Relaxed structures: P63/mcm Hf5Al3N(10-10) on I-43d Y2C3(110)

2 cells of Hf5Al3N(10-10) on 2 of Y2C3(110), with [1-210] along [001]; the film is strained by +3.3% and +2.4% in the plane and −1.5% along its normal. The learned potential PET-MAD placed the film on the substrate, for up to three pairs of terminations. DFT then relaxed up to 6 Å on each side of the interface, with the rest of the substrate held and the rest of the film rigid, and the same atoms of each slab alone.

The interface (24 Al, 48 C, 40 Hf, 8 N and 32 Y atoms), relaxed in r2SCAN+rVV10:
152
Lattice="4.7462 6.7121 0 -9.4923 6.7121 0 0 0 38.4" pbc="T T F"
Y 0.083 4.449 7.093
Y -2.29 11.161 7.093
Y -8.153 7.722 7.164
Y -1.034 7.722 7.164
C -6.055 6.694 7.456
C 1.065 6.694 7.456
Y -2.125 1.957 7.772
Y -4.498 8.669 7.772
C -1.828 5.644 7.974
C -4.201 12.356 7.974
C -5.195 5.901 8.059
C 1.925 5.901 8.059
C -2.229 4.399 8.17
C -4.602 11.111 8.17
C 0.376 2.728 8.571
C -1.997 9.44 8.571
Y -4.553 3.736 9.33
Y 2.566 3.736 9.33
C 0.853 1.822 9.505
C -1.52 8.534 9.505
Y -3.07 6.638 9.909
Y 4.049 6.638 9.909
C -2.612 1.893 10.025
Y -6.649 6.818 9.962
Y 0.47 6.818 9.962
C -4.985 8.605 10.025
Y -0.946 3.665 10.475
Y -3.319 10.377 10.475
C -5.766 9.004 11.07
C 1.353 9.004 11.07
C -4.936 5.555 11.244
C 2.184 5.555 11.244
C -5.676 4.449 11.398
C 1.444 4.449 11.398
C -1.387 6.011 11.549
C -3.76 12.723 11.549
Y 1.425 2.015 12.175
Y -0.948 8.727 12.175
C -9.284 6.565 12.503
C -2.165 6.565 12.503
Y -5.699 11.081 12.715
Y -3.291 4.366 12.759
Y -4.478 7.748 12.791
Y 2.578 7.776 12.761
C -3.328 9.891 13.012
C -1.022 3.257 13.16
Y -6.879 5.39 13.316
Y 0.25 5.342 13.406
C -0.133 2.721 14.034
C -2.429 9.583 13.97
C -6.817 7.893 14.055
C 0.272 7.737 14.251
C -6.036 8.909 14.398
C -4.575 5.61 14.527
C 1.154 8.705 14.542
C 2.601 5.547 14.551
Y 0.271 0.42 14.773
Y -2.181 6.905 15.198
C -3.771 4.99 15.395
C 3.386 5.431 15.608
Y -4.203 10.097 15.605
Y -1.885 3.302 15.668
Y -0.755 9.862 15.699
C -7.707 5.578 15.755
Y 1.726 3.469 15.985
Y -5.764 7.153 16.22
C -0.189 4.98 16.346
Y 1.336 6.957 16.519
C -7.069 5.069 16.862
C -2.728 8.665 17.025
C -0.912 5.871 17.125
C -3.471 7.439 17.221
C -5.778 9.399 17.487
Y -4.59 12.896 17.462
C -0.835 1.864 17.639
C 0.534 8.784 17.807
C 0.472 2.022 18.027
Y -3.587 5.189 17.957
Al -2.432 10.273 18.186
C -5.121 10.281 18.324
Hf -1.416 7.542 18.385
Al -2.402 2.602 18.632
C -0.202 9.665 18.613
Hf -0.212 4.295 18.672
Al -6.698 6.213 18.912
Al 2.453 5.291 18.983
Hf -4.413 8.129 19.113
Hf -7.244 9.089 19.163
Hf -0.649 0.91 20.104
Hf -4.257 11.221 20.128
Hf -5.515 4.078 20.337
Hf 0.792 7.876 20.265
Al -0.875 5.882 21.328
Al -3.891 6.164 21.405
Al 0.626 3.012 21.495
Hf -2.406 3.354 21.575
Hf -7.316 6.707 21.637
Hf -2.406 8.708 21.642
Al -5.515 9.153 21.596
Hf 2.499 5.383 21.705
N 2.388 7.707 21.701
N 0.001 9.342 21.735
N -2.456 11.005 21.749
N -4.769 12.794 21.679
Hf -0.676 0.949 23.192
Hf 0.614 7.801 23.242
Hf -4.12 11.153 23.214
Hf -5.381 4.259 23.261
Hf -0.023 4.357 23.911
Hf -2.396 6.034 23.903
Hf -4.769 7.713 23.911
Hf -7.142 9.39 23.903
Al -2.617 3.217 24.411
Al 2.568 5.496 24.411
Al -7.363 6.573 24.411
Al -2.179 8.852 24.411
Al 0.196 2.141 25.695
Al -4.551 5.497 25.695
Al -0.244 6.574 25.694
Al -4.99 9.93 25.694
Hf 2.35 7.71 26.192
Hf -0.024 9.388 26.201
Hf -2.397 11.066 26.192
Hf -4.77 12.744 26.201
Hf 1.672 4.235 26.907
Hf -1.715 4.474 26.904
Hf -3.074 7.591 26.907
Hf -6.461 7.83 26.904
Al -3.084 2.534 28.449
Al -7.83 5.89 28.449
Al 3.037 6.174 28.449
Al -1.709 9.53 28.449
Hf 0.084 1.986 28.503
N -0.024 4.356 28.459
Hf -4.663 5.343 28.503
N -2.398 6.033 28.461
Hf -0.132 6.717 28.5
N -4.771 7.712 28.459
N -7.144 9.389 28.461
Hf -4.879 10.073 28.5
Hf 1.677 4.248 29.975
Hf -1.731 4.466 29.974
Hf -3.07 7.604 29.975
Hf -6.477 7.822 29.974
Hf 2.341 7.707 30.7
Hf -0.021 9.4 30.695
Hf -2.405 11.063 30.7
Hf -4.767 12.756 30.695
Al 0.194 2.179 31.334
Al -4.552 5.535 31.334
Al -0.273 6.557 31.331
Al -5.02 9.914 31.331

The strained slab of P63/mcm Hf5Al3N(10-10) alone (24 Al, 40 Hf and 8 N atoms), relaxed in r2SCAN+rVV10:
72
Lattice="4.7462 6.7121 0 -9.4923 6.7121 0 0 0 25.6" pbc="T T F"
Al -2.731 3.194 6.521
Al 2.427 5.445 6.521
Al -7.474 6.543 6.52
Al -2.326 8.808 6.521
Hf -0.136 4.276 7.146
Hf -2.474 6 7.147
Hf -4.882 7.63 7.147
Hf -7.228 9.348 7.149
Hf -0.781 0.84 7.845
Hf -5.53 4.198 7.845
Hf 0.545 7.75 7.845
Hf -4.199 11.106 7.845
Al 0.585 2.772 9.394
Hf -2.603 3.296 9.354
Hf 2.371 5.291 9.353
Al -0.816 5.815 9.394
Al -4.157 6.126 9.393
Hf -7.348 6.654 9.353
N 2.256 7.656 9.353
Hf -2.374 8.646 9.354
Al -5.562 9.171 9.393
N -0.122 9.326 9.352
N -2.49 11.012 9.354
N -4.868 12.683 9.352
Hf -0.791 0.825 10.933
Hf -5.536 4.181 10.932
Hf 0.557 7.763 10.932
Hf -4.189 11.119 10.932
Hf -0.118 4.296 11.659
Hf -2.491 5.974 11.651
Hf -4.864 7.652 11.659
Hf -7.237 9.33 11.651
Al -2.712 3.156 12.158
Al 2.473 5.435 12.159
Al -7.458 6.512 12.158
Al -2.273 8.791 12.159
Al 0.101 2.08 13.443
Al -4.645 5.436 13.443
Al -0.339 6.514 13.442
Al -5.085 9.87 13.442
Hf 2.255 7.649 13.94
Hf -0.119 9.328 13.948
Hf -2.491 11.005 13.94
Hf -4.865 12.684 13.948
Hf 1.577 4.175 14.655
Hf -1.81 4.414 14.651
Hf -3.169 7.531 14.655
Hf -6.556 7.77 14.651
Al -3.179 2.473 16.197
N -0.119 4.296 16.207
Al -7.925 5.829 16.197
N -2.493 5.972 16.209
Al 2.942 6.113 16.197
Hf -0.227 6.657 16.248
N -4.865 7.652 16.207
N -7.239 9.328 16.209
Al -1.804 9.469 16.197
Hf -4.973 10.013 16.248
Hf -0.011 1.926 16.251
Hf -4.757 5.282 16.251
Hf 1.582 4.187 17.723
Hf -1.826 4.406 17.722
Hf -3.164 7.543 17.723
Hf -6.572 7.762 17.722
Hf 2.246 7.646 18.448
Hf -0.116 9.339 18.443
Hf -2.5 11.002 18.448
Hf -4.862 12.695 18.443
Al 0.099 2.118 19.082
Al -4.647 5.474 19.082
Al -0.368 6.497 19.079
Al -5.114 9.853 19.079

The interface (24 Al, 48 C, 40 Hf, 8 N and 32 Y atoms), relaxed in r2SCAN+rVV10:
152
Lattice="4.7462 6.7121 0 -9.4923 6.7121 0 0 0 40.32" pbc="T T F"
C -7.323 6.051 7.414
C -0.204 6.051 7.414
Y -5.449 7.494 7.54
Y 1.671 7.494 7.54
C -1.228 5.475 7.864
C -3.601 12.187 7.864
C -0.785 0.905 8.394
C -3.159 7.617 8.394
C -0.558 2.155 8.519
C -2.931 8.867 8.519
C -6.404 9.329 8.6
C 0.715 9.329 8.6
Y -3.277 5.229 9.141
Y -5.65 11.941 9.141
Y 0.207 4.308 9.632
Y -2.166 11.02 9.632
C -5.49 6.524 9.675
C 1.629 6.524 9.675
Y -8.086 7.643 9.67
Y -0.967 7.643 9.67
C -6.841 9.821 9.725
C 0.278 9.821 9.725
Y -2.169 2.066 10.469
Y -4.542 8.778 10.469
C -5.032 6.022 10.836
C 2.087 6.022 10.836
C -1.445 5.675 10.98
C -3.818 12.387 10.98
C -2.044 4.46 11.115
C -4.417 11.172 11.115
C 0.304 2.459 11.409
C -2.069 9.171 11.409
Y -4.541 3.734 12.058
Y 2.578 3.734 12.058
C 0.958 1.819 12.368
C -1.415 8.531 12.368
Y -6.648 6.712 12.635
Y -3.088 6.712 12.635
Y 0.472 6.712 12.635
Y 4.031 6.712 12.635
C -2.582 1.825 12.891
C -4.955 8.537 12.891
Y -0.92 3.655 13.233
Y -3.322 10.444 13.225
C -3.276 2.557 13.788
C -5.73 9.115 13.836
C 1.175 4.676 13.913
C -5.861 4.625 13.99
C 2.177 5.565 14.112
C -5.104 5.691 14.321
C -3.841 12.729 14.392
C -2.117 6.433 14.868
Y -1.055 8.627 14.914
Y -8.041 8.598 15.012
Y 2.661 7.713 15.301
Y -3.493 4.333 15.492
Y -4.447 7.785 15.467
Y -5.677 11.113 15.511
C -9.13 6.465 15.555
C -0.815 3.071 15.712
C -3.333 9.947 15.808
Y 0.219 5.378 16.166
C -2.328 6.417 16.211
Y -6.738 5.408 16.325
C 0.586 7.672 16.539
C 1.058 8.896 16.654
C -2.478 9.541 16.734
C -0.062 2.823 16.797
C -6.566 8.14 16.886
C 2.344 5.199 17.314
C -5.575 8.312 17.758
Y 0.014 0.164 17.89
C -5.014 4.836 17.982
C 3.378 4.871 18.095
Y -2.096 3.103 18.15
Y -0.693 9.057 18.166
Y -3.372 6.581 18.438
Y 1.715 3.064 18.458
Y -4.152 10.173 18.546
C -4.282 4.317 19.032
Hf -6.127 5.141 20.293
Al 3.284 5.488 20.26
Al -5.864 7.975 20.261
Al -0.964 4.592 20.401
Al -1.971 9.119 20.623
Hf -3.687 3.547 20.934
Hf -1.322 1.696 21.032
Hf -8.466 6.813 21.06
Hf 0.369 6.75 21.706
Hf 1.625 3.51 21.77
Hf -3.14 6.901 21.813
Hf -4.472 10.078 21.849
Al -4.695 4.969 23.145
Hf -1.248 4.472 23.22
N 0.997 5.161 23.217
Hf 3.219 5.828 23.183
N -1.396 6.783 23.229
Al 1.68 8.669 23.24
Al -2.842 11.926 23.16
Al 0.292 1.607 23.295
Hf -6.083 7.792 23.257
N -3.824 8.441 23.289
Hf -1.489 9.099 23.301
N -6.157 10.15 23.272
Hf 1.646 3.565 24.822
Hf 0.313 6.699 24.806
Hf -3.16 6.874 24.826
Hf -4.423 10.062 24.821
Hf -1.397 1.76 25.529
Hf -3.771 3.438 25.537
Hf -6.144 5.116 25.529
Hf -8.517 6.794 25.537
Al -1.18 4.577 26.037
Al 3.128 5.654 26.037
Al -5.926 7.933 26.037
Al -1.619 9.01 26.037
Al 0.755 2.3 27.32
Al -3.992 5.656 27.32
Al 1.194 7.934 27.321
Al -3.552 11.29 27.321
Hf 0.974 5.114 27.827
Hf -1.398 6.791 27.818
Hf -3.772 8.47 27.827
Hf -6.144 10.147 27.818
Hf -2.075 3.317 28.533
Hf -6.822 6.673 28.533
Hf 4.029 6.912 28.53
Hf -0.717 10.268 28.53
N -1.399 1.758 30.087
Hf 0.866 2.443 30.126
N -3.772 3.438 30.085
Al 2.661 4.971 30.075
N -6.146 5.114 30.087
Al -0.71 5.255 30.075
Hf -3.88 5.799 30.126
N -8.518 6.794 30.085
Hf 1.082 7.78 30.129
Al -2.085 8.327 30.075
Al -5.457 8.611 30.075
Hf -3.664 11.136 30.129
Hf -2.071 3.329 31.601
Hf -6.817 6.685 31.601
Hf 4.013 6.904 31.601
Hf -0.733 10.26 31.601
Hf 0.977 5.125 32.321
Hf -1.407 6.788 32.327
Hf -3.769 8.481 32.321
Hf -6.153 10.144 32.327
Al 0.725 2.283 32.957
Al -4.021 5.639 32.957
Al 1.193 7.972 32.96
Al -3.554 11.328 32.96

The interface (24 Al, 48 C, 40 Hf, 8 N and 32 Y atoms), relaxed in r2SCAN+rVV10:
152
Lattice="4.7462 6.7121 0 -9.4923 6.7121 0 0 0 40.32" pbc="T T F"
Y 1.27 3.128 7.353
Y -1.103 9.84 7.353
C -7.092 5.132 7.564
C 0.027 5.132 7.564
Y -5.562 7.222 7.994
Y 1.557 7.222 7.994
C -7.764 6.01 8.207
C -0.645 6.01 8.207
C -0.48 2.093 8.559
C -2.853 8.805 8.559
C -0.823 0.867 8.779
C -3.196 7.579 8.779
C -6.356 9.197 8.826
C 0.763 9.197 8.826
C 2.327 3.308 9.541
C -0.046 10.02 9.541
Y -3.336 5.298 9.551
Y -5.709 12.01 9.551
Y 0.253 4.392 10.11
Y -8.115 7.666 10.083
Y -0.996 7.666 10.083
Y -2.121 11.104 10.11
C -5.561 6.521 10.242
C 1.558 6.521 10.242
Y -2.134 2.061 10.726
Y -4.507 8.773 10.726
C -4.987 5.933 11.308
C 2.133 5.933 11.308
C -1.503 5.639 11.378
C -3.876 12.352 11.378
C -2.125 4.436 11.47
C -4.498 11.148 11.47
C 0.22 2.373 11.773
C -2.153 9.085 11.773
Y -4.537 3.715 12.42
Y 2.583 3.714 12.42
C 0.978 1.825 12.721
C -1.395 8.537 12.721
Y -6.648 6.712 12.976
Y -3.088 6.712 12.976
Y 0.472 6.712 12.976
Y 4.031 6.712 12.976
C -4.977 8.528 13.242
C 2.136 8.556 13.218
Y -0.909 3.694 13.544
Y -3.38 10.415 13.546
C -3.192 2.65 14.147
C -5.768 9.058 14.192
C -5.883 4.493 14.356
C 1.433 4.49 14.501
C -5.169 5.594 14.721
C 2.059 5.658 14.659
C -1.356 5.992 14.69
C -3.948 12.677 14.771
Y -1.022 8.786 15.242
Y 1.348 1.985 15.284
C -2.267 6.705 15.311
Y 2.616 7.808 15.747
Y -3.258 4.419 15.791
Y -4.484 7.641 15.75
C -4.441 13.131 15.939
Y -5.822 11.034 16.106
C -0.831 3.247 16.302
C -3.569 9.926 16.34
Y -6.958 5.288 16.491
Y 0.353 5.508 16.638
C 0.548 7.87 16.943
C -2.61 9.429 17.096
C -0.36 2.368 17.171
C -6.699 7.58 17.214
C -6.543 8.864 17.167
C 0.931 9.114 17.191
C 2.4 5.42 18.053
C -2.912 5.709 18.124
C -3.571 6.821 18.152
Y -9.217 7.082 18.311
Y -1.988 3.539 18.605
Y -1.115 8.437 18.578
Y -4.629 8.991 18.596
C 3.319 4.908 18.896
Al -3.293 6.303 20.25
Hf 1.665 5.691 20.338
Al -2.615 11.722 20.315
Al 1.606 2.738 20.417
Al 1.644 8.498 20.62
Hf -5.375 10.95 20.863
Hf -3.01 9.049 21.284
Hf -0.746 7.253 21.394
Hf -4.793 4.072 21.748
Hf -6.097 7.331 21.725
Hf -0.035 0.814 21.783
Hf -1.423 3.995 21.83
Al 3.19 5.547 23.181
N -5.434 5.729 23.232
Hf -3.233 6.418 23.234
N -7.825 7.347 23.245
Hf -2.914 11.743 23.234
N -0.7 2.338 23.259
Hf 1.579 2.994 23.272
N -3.062 4.045 23.295
Al 0.317 5.717 23.26
Al -4.857 9.317 23.292
Hf 1.772 8.399 23.363
Al -1.34 8.969 23.419
Hf -0.041 0.75 24.842
Hf -6.115 7.285 24.831
Hf -1.316 3.931 24.853
Hf -4.739 4.17 24.862
Hf 1.692 5.708 25.572
Hf -0.681 7.387 25.579
Hf -3.054 9.064 25.572
Hf -5.427 10.743 25.579
Al 1.471 2.891 26.079
Al -3.275 6.247 26.079
Al 1.91 8.526 26.079
Al -2.836 11.882 26.079
Al -0.462 5.171 27.363
Al 3.844 6.248 27.362
Al -5.209 8.527 27.363
Al -0.902 9.604 27.362
Hf -0.682 2.35 27.869
Hf -3.055 4.028 27.861
Hf -5.428 5.706 27.869
Hf -7.801 7.384 27.861
Hf 2.373 4.148 28.572
Hf 1.014 7.266 28.575
Hf -2.373 7.504 28.572
Hf -3.732 10.622 28.575
Al 1.004 2.208 30.118
Al -2.367 2.492 30.118
Al -3.742 5.564 30.118
N 1.69 5.707 30.129
Al -7.113 5.848 30.118
N -0.682 7.386 30.127
N -3.056 9.063 30.129
N -5.428 10.742 30.127
Hf -0.574 5.017 30.171
Hf 3.956 6.391 30.168
Hf -5.321 8.373 30.171
Hf -0.79 9.748 30.168
Hf 2.357 4.14 31.643
Hf 1.019 7.278 31.643
Hf -2.389 7.496 31.643
Hf -3.727 10.634 31.643
Hf -0.679 2.362 32.364
Hf -3.063 4.025 32.369
Hf -5.425 5.718 32.364
Hf -7.809 7.381 32.369
Al -0.464 5.209 33.002
Al 3.815 6.231 33
Al -5.21 8.565 33.002
Al -0.931 9.588 33
